Relaxed structures from a DFT study of F on O's site at the prismatic stacking fault on (11-20) in ZnO (P63mc)

They can include metastable forms and reference structures, such as a clean host or a free molecule. Learned potentials proposed many of the starting structures, and made any amorphous part.

A guest at one site (FO119Zn120, charge +1), relaxed in r2SCAN:
240
Lattice="10.4233 0 0 0 11.2085 0 -2.6058 0 24.4823" pbc="T T T"
Zn -0.035 0.926 0.714
O 3.22 0.928 0.693
Zn 5.203 0.928 0.721
O 8.418 0.936 0.695
O 0.618 4.668 0.686
Zn 2.594 4.692 0.716
O 5.824 4.67 0.697
Zn 7.803 4.677 0.711
Zn -0.013 6.539 0.702
O 3.228 6.547 0.698
Zn 5.208 6.542 0.71
O 8.434 6.541 0.693
O 0.608 10.276 0.691
Zn 2.579 10.268 0.72
O 5.821 10.274 0.696
Zn 7.799 10.271 0.711
O 0.625 1.866 2.303
Zn 2.6 1.867 2.348
O 5.83 1.868 2.316
Zn 7.809 1.873 2.332
Zn -0.005 3.737 2.32
O 3.227 3.732 2.304
Zn 5.207 3.738 2.327
O 8.442 3.736 2.31
O 0.625 7.471 2.308
Zn 2.601 7.475 2.332
O 5.838 7.473 2.315
Zn 7.816 7.473 2.325
Zn -0.007 9.336 2.326
O 3.23 9.342 2.314
Zn 5.209 9.337 2.331
O 8.441 9.342 2.312
Zn 0.003 0.932 3.938
O 3.241 0.929 3.935
Zn 5.219 0.93 3.948
O 8.45 0.935 3.929
O 0.634 4.667 3.925
Zn 2.611 4.67 3.94
O 5.845 4.668 3.93
Zn 7.823 4.672 3.941
Zn 0.005 6.534 3.938
O 3.24 6.535 3.929
Zn 5.219 6.536 3.942
O 8.451 6.538 3.929
O 0.632 10.273 3.927
Zn 2.609 10.271 3.947
O 5.845 10.273 3.932
Zn 7.823 10.275 3.943
O 0.64 1.864 5.544
O 3.247 3.736 5.545
O 8.458 3.738 5.547
O 0.641 7.467 5.545
O 5.853 7.468 5.549
O 3.247 9.338 5.55
O 8.458 9.341 5.548
Zn 2.618 1.87 5.561
O 5.853 1.865 5.551
Zn 7.831 1.871 5.558
Zn 0.013 3.732 5.553
Zn 5.225 3.732 5.557
Zn 2.618 7.471 5.557
Zn 7.831 7.474 5.556
Zn 0.012 9.334 5.555
Zn 5.225 9.334 5.558
Zn 0.017 0.921 7.164
O 3.254 0.937 7.166
Zn 5.229 0.921 7.169
O 8.465 0.939 7.165
O 0.648 4.661 7.162
Zn 2.623 4.678 7.165
O 5.859 4.661 7.165
Zn 7.835 4.679 7.166
Zn 0.017 6.525 7.164
O 3.254 6.542 7.164
Zn 5.229 6.525 7.167
O 8.465 6.543 7.165
O 0.647 10.265 7.163
Zn 2.623 10.282 7.168
O 5.859 10.266 7.166
Zn 7.835 10.283 7.167
O 0.661 1.858 8.774
Zn 2.636 1.876 8.794
O 5.873 1.858 8.778
Zn 7.848 1.876 8.795
Zn 0.03 3.725 8.792
O 3.267 3.742 8.775
Zn 5.242 3.725 8.795
O 8.478 3.743 8.777
O 0.661 7.461 8.775
Zn 2.636 7.479 8.793
O 5.873 7.462 8.777
Zn 7.848 7.479 8.794
Zn 0.03 9.328 8.792
O 3.267 9.345 8.777
Zn 5.242 9.328 8.795
O 8.478 9.346 8.777
Zn 0.049 0.964 10.374
O 3.292 0.99 10.384
Zn 5.262 0.965 10.377
O 8.503 0.991 10.386
O 0.685 4.608 10.384
Zn 2.655 4.635 10.375
O 5.897 4.609 10.386
Zn 7.867 4.635 10.377
Zn 0.049 6.568 10.375
O 3.291 6.595 10.384
Zn 5.261 6.569 10.377
O 8.503 6.595 10.386
O 0.685 10.213 10.383
Zn 2.655 10.239 10.376
O 5.897 10.213 10.385
Zn 7.867 10.239 10.377
O 0.683 0.989 12.246
Zn 2.653 0.967 12.249
O 5.895 0.99 12.249
O 3.289 4.61 12.248
O 0.683 6.593 12.247
Zn 2.653 6.57 12.25
O 5.895 6.595 12.249
Zn 0.047 10.237 12.248
O 3.289 10.215 12.248
O 8.501 10.215 12.25
Zn 7.865 0.966 12.252
Zn 0.047 4.634 12.251
Zn 5.259 4.634 12.251
O 8.501 4.61 12.25
Zn 7.864 6.571 12.252
Zn 5.259 10.238 12.251
Zn 0.022 1.876 13.826
Zn 5.236 1.877 13.831
Zn 2.629 3.726 13.832
Zn 7.84 3.727 13.835
Zn 0.023 7.477 13.831
Zn 5.235 7.48 13.833
Zn 2.629 9.328 13.831
Zn 7.84 9.329 13.834
O 3.26 1.86 13.854
O 8.47 1.859 13.86
O 0.653 3.742 13.859
O 5.865 3.744 13.858
O 3.26 7.462 13.855
O 8.471 7.462 13.859
O 0.654 9.344 13.854
O 5.865 9.347 13.857
O 0.637 0.936 15.463
Zn 2.613 0.921 15.454
O 5.846 0.941 15.47
Zn 7.821 0.923 15.463
Zn 0.005 4.679 15.461
O 3.241 4.662 15.468
Zn 5.217 4.681 15.461
O 8.454 4.661 15.474
O 0.636 6.542 15.469
Zn 2.613 6.527 15.46
O 5.848 6.545 15.47
Zn 7.823 6.526 15.463
Zn 0.003 10.281 15.454
O 3.241 10.267 15.467
Zn 5.217 10.284 15.459
O 8.452 10.267 15.471
Zn -0.005 1.87 17.049
O 3.225 1.866 17.081
Zn 5.204 1.876 17.066
O 8.443 1.863 17.094
O 0.622 3.735 17.093
Zn 2.602 3.735 17.071
O 5.837 3.739 17.087
Zn 7.814 3.734 17.078
Zn -0.004 7.478 17.066
O 3.233 7.47 17.082
Zn 5.211 7.476 17.073
O 8.443 7.468 17.089
O 0.625 9.345 17.083
Zn 2.604 9.334 17.067
O 5.836 9.345 17.085
Zn 7.812 9.333 17.072
O 0.615 0.929 18.704
Zn 2.598 0.927 18.678
O 5.813 0.937 18.703
Zn 7.783 0.925 18.684
O -1.987 4.667 18.711
Zn -0.012 4.694 18.682
O 3.219 4.669 18.701
Zn 5.198 4.678 18.688
O 0.622 6.548 18.699
Zn 2.602 6.541 18.689
O 5.829 6.542 18.705
Zn 7.805 6.538 18.696
Zn -0.026 10.269 18.678
O 3.216 10.273 18.702
Zn 5.194 10.273 18.688
O 8.425 10.275 18.707
Zn -0.09 1.968 20.156
O -2.012 1.866 20.33
O 3.192 1.873 20.314
Zn 5.194 1.882 20.3
O 0.609 3.75 20.331
O 5.808 3.743 20.323
Zn 2.593 3.757 20.314
Zn 7.778 3.754 20.32
O -1.993 7.479 20.324
Zn -0.018 7.463 20.304
O 3.213 7.47 20.321
Zn 5.192 7.467 20.315
Zn 2.594 9.332 20.302
O 5.808 9.343 20.32
Zn 7.779 9.335 20.304
O 0.61 9.353 20.314
F 0.591 0.94 21.94
Zn 2.781 0.936 21.94
O 5.78 0.939 21.94
Zn 7.761 0.937 21.94
O -2.005 4.673 21.94
Zn -0.033 4.696 21.94
O 3.207 4.673 21.94
Zn 5.186 4.682 21.94
Zn 2.586 6.545 21.94
O 5.819 6.545 21.94
Zn 7.795 6.547 21.94
O 0.605 6.555 21.94
Zn -0.091 10.096 21.94
O -2.015 10.284 21.94
O 3.191 10.267 21.94
Zn 5.193 10.256 21.94
O 0.609 3.749 23.549
O -2.013 1.866 23.55
O 3.192 1.874 23.566
Zn 5.194 1.882 23.581
O 5.808 3.743 23.558
Zn 2.593 3.758 23.566
Zn 7.778 3.755 23.56
O -1.993 7.479 23.556
Zn -0.018 7.463 23.577
O 3.212 7.471 23.559
Zn 5.191 7.467 23.566
Zn 2.594 9.332 23.578
O 5.808 9.343 23.56
Zn 7.778 9.336 23.576
O 0.61 9.352 23.566
Zn -0.09 1.967 23.725

A guest at one site (FO119Zn120, charge +1), relaxed in r2SCAN:
240
Lattice="10.4233 0 0 0 11.2085 0 -2.6058 0 24.4823" pbc="T T T"
Zn -0.038 0.93 0.713
O 3.217 0.947 0.703
Zn 5.2 0.926 0.715
O 8.415 0.937 0.696
O 0.594 4.669 0.687
O 5.798 4.676 0.703
Zn 7.8 4.684 0.717
O 8.414 6.545 0.694
Zn -0.038 6.557 0.697
O 3.216 6.552 0.685
Zn 5.2 6.56 0.702
O 0.613 10.282 0.693
Zn 2.588 10.265 0.713
O 5.819 10.273 0.695
Zn 7.798 10.269 0.702
Zn 2.517 4.77 0.862
O 0.608 1.87 2.31
Zn 2.58 1.862 2.339
O 5.822 1.868 2.315
Zn 7.8 1.866 2.33
Zn -0.034 3.729 2.332
O 3.221 3.731 2.312
Zn 5.204 3.731 2.339
O 8.419 3.739 2.314
O 0.619 7.47 2.305
Zn 2.594 7.495 2.335
O 5.825 7.473 2.316
Zn 7.804 7.48 2.329
Zn -0.012 9.342 2.32
O 3.229 9.35 2.317
Zn 5.209 9.344 2.328
O 8.435 9.344 2.312
Zn -0.006 0.929 3.945
O 3.231 0.937 3.933
Zn 5.21 0.93 3.949
O 8.442 0.937 3.931
O 0.626 4.668 3.922
O 5.831 4.67 3.935
Zn -0.004 6.538 3.939
O 3.228 6.535 3.923
Zn 5.208 6.539 3.946
O 8.443 6.54 3.929
O 0.626 10.272 3.927
O 5.839 10.275 3.934
Zn 7.817 10.276 3.944
Zn 2.601 4.671 3.967
Zn 7.81 4.677 3.95
Zn 2.602 10.279 3.95
O 0.633 1.866 5.547
O 8.451 3.739 5.549
O 0.635 7.467 5.544
O 5.846 7.469 5.55
O 3.241 9.34 5.549
O 8.453 9.343 5.549
Zn 2.61 1.868 5.566
O 5.846 1.865 5.551
Zn 7.824 1.871 5.562
Zn 0.004 3.732 5.558
O 3.242 3.734 5.554
Zn 5.221 3.731 5.567
Zn 2.612 7.475 5.559
Zn 7.824 7.477 5.56
Zn 0.007 9.335 5.557
Zn 5.22 9.336 5.561
Zn 0.012 0.922 7.17
O 3.249 0.937 7.167
Zn 5.225 0.921 7.173
O 8.461 0.94 7.166
O 0.643 4.662 7.162
Zn 2.618 4.68 7.176
O 5.856 4.663 7.169
Zn 7.831 4.681 7.173
Zn 0.013 6.528 7.168
O 3.249 6.543 7.163
Zn 5.225 6.527 7.172
O 8.461 6.545 7.165
O 0.643 10.266 7.163
Zn 2.619 10.281 7.172
O 5.855 10.266 7.167
Zn 7.831 10.284 7.171
O 0.659 1.859 8.776
Zn 2.634 1.875 8.8
O 5.871 1.859 8.779
Zn 7.846 1.876 8.799
Zn 0.028 3.725 8.796
O 3.265 3.741 8.779
Zn 5.241 3.725 8.801
O 8.477 3.743 8.778
O 0.659 7.462 8.775
Zn 2.634 7.48 8.797
O 5.871 7.463 8.778
Zn 7.846 7.481 8.799
Zn 0.029 9.33 8.796
O 3.265 9.346 8.778
Zn 5.241 9.33 8.799
O 8.477 9.347 8.778
Zn 0.05 0.966 10.379
O 3.292 0.99 10.386
Zn 5.262 0.966 10.381
O 8.504 0.991 10.387
O 0.686 4.611 10.384
Zn 2.656 4.635 10.381
O 5.898 4.611 10.387
Zn 7.868 4.636 10.382
Zn 0.05 6.571 10.379
O 3.292 6.595 10.385
Zn 5.262 6.571 10.381
O 8.504 6.596 10.387
O 0.686 10.214 10.384
Zn 2.656 10.238 10.381
O 5.898 10.214 10.387
Zn 7.868 10.239 10.381
O 0.686 0.99 12.248
O 3.292 4.611 12.249
O 0.686 6.595 12.249
O 3.292 10.213 12.249
Zn 2.656 0.965 12.254
O 5.898 0.991 12.25
Zn 7.868 0.966 12.256
Zn 0.05 4.635 12.253
Zn 5.262 4.635 12.256
O 8.503 4.611 12.251
Zn 2.656 6.571 12.254
O 5.898 6.596 12.25
Zn 7.868 6.571 12.256
Zn 0.05 10.238 12.254
Zn 5.262 10.239 12.256
O 8.503 10.214 12.251
Zn 0.028 1.875 13.835
Zn 5.24 1.876 13.837
Zn 2.635 3.725 13.835
Zn 7.846 3.725 13.838
Zn 0.029 7.479 13.837
Zn 5.24 7.481 13.838
Zn 2.635 9.329 13.836
Zn 7.846 9.33 13.838
O 3.265 1.859 13.857
O 8.476 1.859 13.859
O 0.659 3.741 13.855
O 5.871 3.743 13.858
O 3.265 7.463 13.857
O 8.477 7.462 13.86
O 0.659 9.346 13.857
O 5.871 9.347 13.859
O 0.644 0.937 15.467
Zn 2.619 0.921 15.462
O 5.855 0.94 15.47
Zn 7.83 0.922 15.465
Zn 0.012 4.68 15.458
O 3.25 4.663 15.467
Zn 5.225 4.681 15.463
O 8.46 4.662 15.473
O 0.643 6.543 15.472
Zn 2.619 6.527 15.463
O 5.855 6.545 15.471
Zn 7.83 6.527 15.467
Zn 0.013 10.281 15.463
O 3.25 10.266 15.469
Zn 5.225 10.284 15.465
O 8.461 10.266 15.472
Zn 0.004 1.867 17.069
O 3.24 1.865 17.084
Zn 5.218 1.871 17.074
O 8.451 1.865 17.089
O 0.636 3.734 17.08
Zn 2.615 3.73 17.069
O 5.845 3.739 17.087
Zn 7.822 3.732 17.078
Zn 0.006 7.474 17.076
O 3.24 7.469 17.086
Zn 5.218 7.476 17.076
O 8.453 7.467 17.091
O 0.636 9.34 17.086
Zn 2.614 9.336 17.074
O 5.847 9.342 17.087
Zn 7.824 9.335 17.078
O 0.625 0.937 18.702
Zn 2.604 0.93 18.686
O 5.836 0.937 18.705
Zn 7.812 0.929 18.69
O -1.98 4.668 18.713
Zn -0.005 4.67 18.668
O 3.226 4.67 18.701
Zn 5.204 4.676 18.685
O 0.622 6.535 18.712
Zn 2.602 6.539 18.69
O 5.837 6.54 18.707
Zn 7.814 6.538 18.697
O -1.98 10.272 18.708
Zn -0.003 10.278 18.685
O 3.233 10.274 18.702
Zn 5.211 10.276 18.692
O -1.997 1.87 20.326
Zn -0.026 1.862 20.296
O 3.216 1.868 20.32
Zn 5.194 1.866 20.306
O 0.615 3.731 20.323
Zn 2.598 3.73 20.296
O 5.813 3.739 20.321
Zn 7.784 3.729 20.303
O -1.987 7.47 20.33
Zn -0.011 7.495 20.3
O 3.219 7.473 20.319
Zn 5.198 7.48 20.306
O 0.623 9.35 20.318
Zn 2.603 9.344 20.307
O 5.829 9.344 20.323
Zn 7.806 9.342 20.315
Zn -0.089 4.77 21.773
O 0.611 0.947 21.932
Zn 2.594 0.926 21.921
O 5.809 0.937 21.939
Zn 7.779 0.929 21.922
O -2.012 4.669 21.949
O 3.193 4.676 21.933
Zn 5.195 4.684 21.918
O 5.809 6.545 21.941
O 0.61 6.552 21.95
Zn 2.594 6.56 21.933
Zn 7.779 6.557 21.939
O -1.993 10.282 21.943
Zn -0.017 10.265 21.922
O 3.213 10.273 21.94
Zn 5.192 10.269 21.934
Zn -0.09 1.691 23.559
O -2.014 1.878 23.559
O 3.192 1.861 23.559
Zn 5.194 1.85 23.559
F 0.592 3.743 23.559
Zn 2.781 3.739 23.559
O 5.781 3.741 23.559
Zn 7.762 3.739 23.559
O -2.004 7.475 23.559
Zn -0.032 7.498 23.559
O 3.208 7.476 23.559
Zn 5.187 7.484 23.559
Zn 2.587 9.347 23.559
O 5.82 9.347 23.559
Zn 7.796 9.35 23.559
O 0.606 9.358 23.559
